Relaxed surfaces of SrCo2Al9 (I41/amd)

Miller indices refer to the conventional cell with roughly a = 10.7 Å, c = 7.0 Å. A slab's termination, or an adsorbate's site, needn't be the most stable one. Unless it was free, the lattice is the bulk crystal's, which may come from another functional.

A (101) slab (36 Al, 8 Co and 4 Sr atoms), relaxed in r2SCAN with the first 17 atoms held:
48
Lattice="8.2446 0 0 1.4232 8.1208 0 0 0 26.2105" pbc="T T F"
Co 5.472 1.134 11.297
Co 2.061 5.194 11.297
Co 6.183 5.194 11.297
Al 8.245 6.925 12.016
Al 7.846 1.373 12.119
Al 2.706 7.491 12.119
Al 8.242 4.178 12.344
Al 5.538 7.397 12.344
Al 5.802 3.166 12.756
Al 4.12 5.168 12.756
Sr 2.699 2.267 13.455
Al 5.797 0.689 13.763
Al 1.68 5.591 13.763
Co 9.594 8.059 14.174
Al 7.841 2.406 14.585
Al 3.724 7.308 14.585
Sr 6.821 5.73 14.893
Sr 5.657 4.752 7.647
Al 8.703 3.129 7.927
Al 4.585 8.032 7.927
Co 2.709 2.276 8.661
Al 5.034 1.598 8.792
Al 2.443 4.683 8.792
Sr 0.007 0.006 8.957
Al 8.247 5.203 9.808
Al 6.548 7.225 9.808
Al 6.811 2.978 10.205
Al 4.109 6.195 10.205
Al 3.069 0.822 10.478
Al 1.339 2.881 10.478
Al 4.093 3.438 10.564
Al 5.356 2.779 15.51
Al 3.662 4.796 15.51
Al 4.023 0.524 16.016
Al 1.21 3.872 16.016
Al 1.315 1.104 16.236
Al 6.856 0.574 16.336
Al 1.749 6.654 16.336
Co 3.241 2.722 16.785
Co 7.325 2.975 16.968
Co 4.195 6.701 16.968
Al 5.422 4.554 17.544
Al 5.307 1.9 18.065
Al 2.787 4.899 18.065
Al 8.193 5.075 18.056
Al 6.414 7.194 18.056
Al 2.844 0.678 18.434
Al 1.159 2.684 18.434

A (101) slab (72 Al, 16 Co and 8 Sr atoms), relaxed in r2SCAN with the first 28 atoms held:
96
Lattice="8.2446 0 0 -2.8464 16.2416 0 0 0 26.9094" pbc="T T F"
Al 6.821 1.195 12.016
Al 5.398 9.316 12.016
Al 1.283 0.63 12.119
Al 6.423 6.748 12.119
Al -0.14 8.75 12.119
Al 4.999 14.869 12.119
Al 4.115 0.723 12.344
Al 6.819 3.943 12.344
Al 2.692 8.844 12.344
Al 5.396 12.064 12.344
Al 2.697 2.953 12.756
Al 4.379 4.955 12.756
Al 1.274 11.073 12.756
Al 2.956 13.076 12.756
Sr 1.276 5.854 13.455
Sr -0.147 13.974 13.455
Al 0.256 2.53 13.763
Al 4.374 7.432 13.763
Al -1.167 10.651 13.763
Al 2.95 15.552 13.763
Co 8.171 0.062 14.174
Co 6.748 8.183 14.174
Al 2.3 0.813 14.585
Al 6.418 5.715 14.585
Al 0.877 8.934 14.585
Al 4.994 13.835 14.585
Sr 5.398 2.391 14.893
Sr 3.975 10.512 14.893
Sr 4.227 3.385 7.657
Al 3.162 0.108 7.948
Al 7.272 4.989 7.943
Al 1.682 8.218 8.039
Al 5.823 13.157 8.041
Co 1.273 5.859 8.683
Co -0.204 14.018 8.677
Al 1.017 3.447 8.817
Al 3.595 6.566 8.817
Al -0.414 11.598 8.773
Al 2.155 14.599 8.768
Sr 8.241 0.006 8.965
Sr 6.807 8.128 8.962
Al 5.126 0.881 9.82
Al 6.817 2.916 9.826
Al 3.698 9.041 9.817
Al 5.399 11.042 9.814
Al 2.689 1.938 10.221
Al 5.376 5.152 10.215
Al 1.295 10.085 10.166
Al 3.931 13.21 10.174
Al -0.09 5.245 10.495
Al 1.642 7.291 10.53
Al -1.507 13.369 10.526
Al 0.216 15.429 10.492
Al 2.662 4.695 10.575
Al 1.215 12.824 10.576
Co 4.746 2.94 11.332
Co -0.747 11.075 11.34
Co 2.608 15.076 11.336
Co 0.64 2.934 11.352
Co 4.037 6.973 11.36
Co 3.349 11.036 11.381
Al 2.228 3.316 15.524
Al 3.928 5.336 15.512
Al 0.834 11.446 15.51
Al 2.524 13.46 15.522
Al -0.22 4.263 16.026
Al 2.599 7.59 16.015
Al -1.619 12.376 16.011
Al 1.161 15.71 16.017
Al -0.1 7.029 16.219
Al 0.289 1.486 16.264
Al 5.436 7.539 16.338
Al -1.098 9.59 16.329
Al -1.553 15.139 16.271
Al 3.981 15.704 16.261
Co 1.815 5.384 16.824
Co 0.419 13.513 16.838
Co 2.716 1.391 17.041
Co 5.88 5.133 16.993
Co 1.362 9.545 16.975
Co 4.512 13.321 17.024
Al 3.947 3.591 17.557
Al 2.587 11.693 17.555
Al 5.358 11.145 18.046
Al 4.946 0.958 18.072
Al 6.725 3.095 18.087
Al 1.319 3.215 18.085
Al 3.879 6.236 18.075
Al 3.572 9.046 18.056
Al -0.033 11.304 18.071
Al 2.501 14.349 18.079
Al -0.301 5.503 18.427
Al 1.413 7.465 18.434
Al -1.612 13.474 18.448
Al 0.044 15.489 18.44
Sr 8.044 0.167 19.22

A (001) slab (54 Al, 12 Co and 6 Sr atoms), relaxed in r2SCAN with the first 26 atoms held:
72
Lattice="10.6056 0 0 0 10.6056 0 0 0 25.6764" pbc="T T F"
Al 0 0 11.125
Sr 5.303 5.303 11.125
Al 3.995 2.102 11.603
Al 6.61 2.102 11.603
Al 3.995 8.503 11.603
Al 6.61 8.503 11.603
Co 2.651 0 11.982
Co 7.954 0 11.982
Al 1.307 2.102 12.361
Al 9.298 2.102 12.361
Al 1.307 8.503 12.361
Al 9.298 8.503 12.361
Al 5.303 0 12.838
Sr 0 5.303 12.838
Al 3.201 3.995 13.315
Al 7.405 3.995 13.315
Al 3.201 6.61 13.315
Al 7.405 6.61 13.315
Co 5.303 2.651 13.695
Co 5.303 7.954 13.695
Al 3.201 1.307 14.074
Al 7.405 1.307 14.074
Al 3.201 9.298 14.074
Al 7.405 9.298 14.074
Sr 0 0 14.551
Al 5.303 5.303 14.551
Sr 0 0 7.687
Al 1.313 3.285 8.137
Al 9.292 3.285 8.137
Al 1.313 7.321 8.137
Al 9.292 7.321 8.137
Al 3.932 3.315 8.789
Al 6.674 3.315 8.789
Co 2.48 5.303 8.813
Co 8.125 5.303 8.813
Al 3.932 7.291 8.789
Al 6.674 7.291 8.789
Sr 5.303 0 9.239
Al 0 5.303 9.416
Al 2.128 1.317 9.856
Al 8.477 1.317 9.856
Al 2.128 9.288 9.856
Al 8.477 9.288 9.856
Co 0 2.642 10.379
Co 0 7.964 10.379
Al 2.101 3.958 10.672
Al 8.505 3.958 10.672
Al 2.101 6.648 10.672
Al 8.505 6.648 10.672
Al 1.32 3.104 15.013
Al 9.286 3.104 15.013
Al 1.32 7.502 15.013
Al 9.286 7.502 15.013
Co 2.495 5.303 15.311
Co 8.11 5.303 15.311
Al 3.958 3.277 15.868
Al 6.648 3.277 15.868
Al 0 5.303 15.929
Al 3.958 7.328 15.868
Al 6.648 7.328 15.868
Sr 5.303 0 16.408
Al 2.23 1.387 16.912
Al 8.375 1.387 16.912
Co 0 2.348 16.931
Co 0 8.258 16.931
Al 2.23 9.219 16.912
Al 8.375 9.219 16.912
Al 1.734 3.997 17.508
Al 8.871 3.997 17.508
Al 1.734 6.609 17.508
Al 8.871 6.609 17.508
Al 0 0 17.631

A (110) slab (72 Al, 16 Co and 8 Sr atoms), relaxed in r2SCAN:
96
Lattice="6.8509 0 0 0 14.9986 0 0 0 30.3986" pbc="T T F"
Sr 0 0 7.711
Al 3.425 0 7.932
Al 4.555 2.397 8.219
Al 2.296 12.602 8.219
Al 5.473 4.91 8.394
Al 1.378 10.088 8.394
Al 2.796 4.237 8.944
Al 4.055 10.762 8.944
Al 0.449 3.117 8.966
Al 6.402 11.881 8.966
Co 2.531 1.852 9.69
Co 0.687 5.451 9.725
Co 6.164 9.548 9.725
Co 4.32 13.146 9.69
Al 5.635 7.039 9.857
Al 1.216 7.959 9.857
Al 4.665 0.591 10.182
Al 2.186 14.408 10.182
Al 2.925 6.141 10.732
Al 3.926 8.857 10.732
Al 0.463 1.333 10.931
Al 6.388 13.665 10.931
Al 1.672 3.743 11.412
Al 5.179 11.256 11.412
Sr 5.081 3.729 11.523
Sr 1.769 11.269 11.523
Al 0.44 6.17 11.97
Al 6.411 8.828 11.97
Al 2.919 1.335 12.056
Al 3.932 13.663 12.056
Al 4.634 6.946 12.684
Al 2.217 8.052 12.684
Al 5.619 0.552 12.84
Al 1.232 14.446 12.84
Co 2.549 5.624 13.276
Co 4.302 9.375 13.276
Co 0.842 1.852 13.407
Co 6.009 13.146 13.407
Al 2.914 3.186 13.871
Al 0.471 4.296 13.856
Al 6.38 10.703 13.856
Al 3.937 11.813 13.871
Al 4.649 5.084 14.589
Al 2.202 9.915 14.589
Al 5.605 2.413 14.667
Al 1.246 12.586 14.667
Sr 0 7.499 15.116
Al 3.425 7.499 15.125
Al 0 0 15.273
Sr 3.425 0 15.283
Al 2.18 5.086 15.731
Al 4.671 9.912 15.731
Al 1.223 2.416 15.809
Al 5.628 12.583 15.809
Al 3.896 3.203 16.543
Al 6.339 4.313 16.528
Al 0.512 10.685 16.528
Al 2.955 11.795 16.543
Co 4.267 5.647 16.992
Co 2.584 9.352 16.992
Co 5.975 1.875 17.123
Co 0.876 13.123 17.123
Al 2.194 6.947 17.559
Al 4.657 8.052 17.559
Al 1.209 0.553 17.714
Al 5.642 14.446 17.714
Al 6.345 6.164 18.343
Al 0.506 8.835 18.343
Al 3.865 1.329 18.428
Al 2.986 13.67 18.428
Sr 1.656 3.77 18.876
Sr 5.195 11.229 18.876
Al 5.097 3.756 18.987
Al 1.754 11.242 18.987
Al 3.889 6.166 19.468
Al 2.962 8.833 19.468
Al 6.35 1.358 19.667
Al 0.501 13.641 19.667
Al 1.239 6.908 20.216
Al 5.612 8.09 20.216
Al 2.21 0.46 20.542
Al 4.641 14.539 20.542
Co 4.113 2.049 20.674
Co 5.956 5.647 20.709
Co 0.895 9.352 20.709
Co 2.738 12.95 20.674
Al 3.875 4.382 21.433
Al 2.976 10.617 21.433
Al 6.221 3.262 21.455
Al 0.63 11.736 21.455
Al 2.047 2.589 22.004
Al 4.804 12.41 22.004
Al 1.13 5.103 22.18
Al 5.721 9.896 22.18
Al 0 7.499 22.467
Sr 3.425 7.499 22.688

A (112) slab (72 Al, 16 Co and 8 Sr atoms), relaxed in r2SCAN:
96
Lattice="8.2446 0 0 0 14.9986 0 0 0 29.1982" pbc="T T F"
Al 6.003 1.093 7.734
Al 8.068 14.481 7.936
Co 8.178 1.833 8.634
Al 1.606 12.759 8.661
Al 5.604 13.554 8.702
Al 0.489 4.252 8.806
Al 2.294 2.28 8.953
Al 4.06 0.451 9.716
Sr 5.546 3.737 9.673
Sr 1.485 7.478 9.75
Al 8.193 10.801 9.813
Al 2.776 10.678 9.879
Al 1.337 0.058 10.097
Co 3.626 12.97 10.107
Al 6.885 0.58 10.162
Al 5.569 11.342 10.171
Co 7.704 13.239 10.188
Al 4.558 8.78 10.637
Al 0.355 2.492 10.846
Al 2.433 4.29 10.822
Al 6.585 7.066 10.854
Al 1.489 12.554 11.341
Al 5.588 13.704 11.417
Co 2.747 1.814 11.533
Co 6.805 9.495 11.459
Al 8.235 5.126 11.584
Al 4.132 6.154 11.584
Al 5.117 1.339 12.138
Al 0.989 9.891 12.107
Al 3.14 14.419 12.081
Al 7.29 11.864 12.154
Al 6.826 3.196 12.874
Al 2.686 8.054 12.852
Al 4.121 3.75 12.965
Co 2.055 5.624 13.019
Co 6.181 5.649 13.016
Al 8.233 7.498 12.987
Sr 0.03 0.019 13.123
Al 1.425 3.206 13.134
Al 5.508 8.088 13.082
Sr 4.108 11.221 13.061
Al 7.221 9.924 13.917
Al 3.119 1.33 13.959
Al 1.031 11.785 14.086
Al 5.138 14.442 14.088
Al 8.237 5.086 14.333
Al 4.109 6.162 14.324
Co 5.496 1.865 14.598
Co 1.325 9.365 14.601
Al 6.829 12.585 14.866
Al 2.713 13.662 14.874
Al 5.791 4.285 15.112
Al 1.684 6.943 15.11
Al 3.702 8.829 15.239
Al 7.845 2.424 15.281
Al 1.314 0.589 16.117
Sr 2.713 3.722 16.137
Sr 6.791 7.519 16.076
Al 5.396 10.705 16.064
Al 6.833 -0.001 16.212
Al 2.7 11.249 16.233
Co 0.64 13.149 16.182
Co 4.767 13.123 16.179
Al 4.135 0.555 16.346
Al 8.24 10.695 16.325
Al 7.776 4.365 17.044
Al 5.833 2.392 17.091
Al 3.681 6.919 17.117
Al 1.705 8.838 17.06
Al 6.831 12.626 17.614
Al 2.689 13.653 17.614
Co 0.016 1.996 17.739
Co 4.075 9.313 17.665
Al 1.234 6.205 17.781
Al 5.332 5.055 17.857
Al 0.237 14.566 18.344
Al 6.466 9.991 18.352
Al 4.389 11.789 18.376
Al 2.263 1.281 18.562
Al 1.252 3.843 19.027
Co 7.362 5.739 19.01
Al 8.181 8.079 19.036
Co 3.195 5.471 19.091
Al 5.485 7.557 19.101
Al 4.045 3.179 19.319
Al 6.873 3.302 19.385
Sr 5.337 14.977 19.448
Al 2.761 7.95 19.482
Sr 1.275 11.237 19.525
Al 4.528 9.779 20.245
Al 6.333 11.751 20.392
Al 5.216 5.26 20.537
Al 1.217 6.055 20.496
Co 6.888 9.332 20.565
Al 6.998 6.981 21.262
Al 0.819 8.593 21.465
